Relaxed point defects in W (Im-3m)

Each is one defect in a periodic cell, named by the atoms that it adds and removes. Nearby atoms may have rearranged, and its site needn't be the most stable one. Unless it was free, the lattice is the bulk crystal's, which may come from another functional.

Ge in place of one W atom (GeW53), relaxed in r2SCAN:
54
Lattice="0 0 -9.5066 0 9.5066 0 9.5066 0 0" pbc="T T T"
W 1.598 1.598 -7.909
W 4.753 1.588 -7.919
W 7.909 1.598 -7.909
W 1.588 4.753 -7.919
W 4.753 4.753 -7.925
W 7.919 4.753 -7.919
W 1.598 7.909 -7.909
W 4.753 7.919 -7.919
W 7.909 7.909 -7.909
W 0 0 -6.346
W 3.169 0 -6.338
W 6.338 0 -6.338
W 0 3.169 -6.338
W 3.168 3.168 -6.338
W 6.338 3.168 -6.338
W 0 6.338 -6.338
W 3.168 6.338 -6.338
W 6.338 6.338 -6.338
W 1.588 1.588 -4.753
W 4.753 1.582 -4.753
W 7.919 1.588 -4.753
W 1.582 4.753 -4.753
W 4.753 4.753 -4.753
W 7.925 4.753 -4.753
W 1.588 7.919 -4.753
W 4.753 7.925 -4.753
W 7.919 7.919 -4.753
W 0 0 -3.16
W 3.169 0 -3.169
W 6.338 0 -3.169
W 0 3.169 -3.169
W 3.168 3.168 -3.168
W 6.338 3.168 -3.168
W 0 6.338 -3.169
W 3.168 6.338 -3.168
W 6.338 6.338 -3.168
W 1.598 1.598 -1.598
W 4.753 1.588 -1.588
W 7.909 1.598 -1.598
W 1.588 4.753 -1.588
W 4.753 4.753 -1.582
W 7.919 4.753 -1.588
W 1.598 7.909 -1.598
W 4.753 7.919 -1.588
W 7.909 7.909 -1.598
Ge 0 0 0
W 3.16 0 0
W 6.346 0 0
W 0 3.16 0
W 3.169 3.169 0
W 6.338 3.169 0
W 0 6.346 0
W 3.169 6.338 0
W 6.338 6.338 0
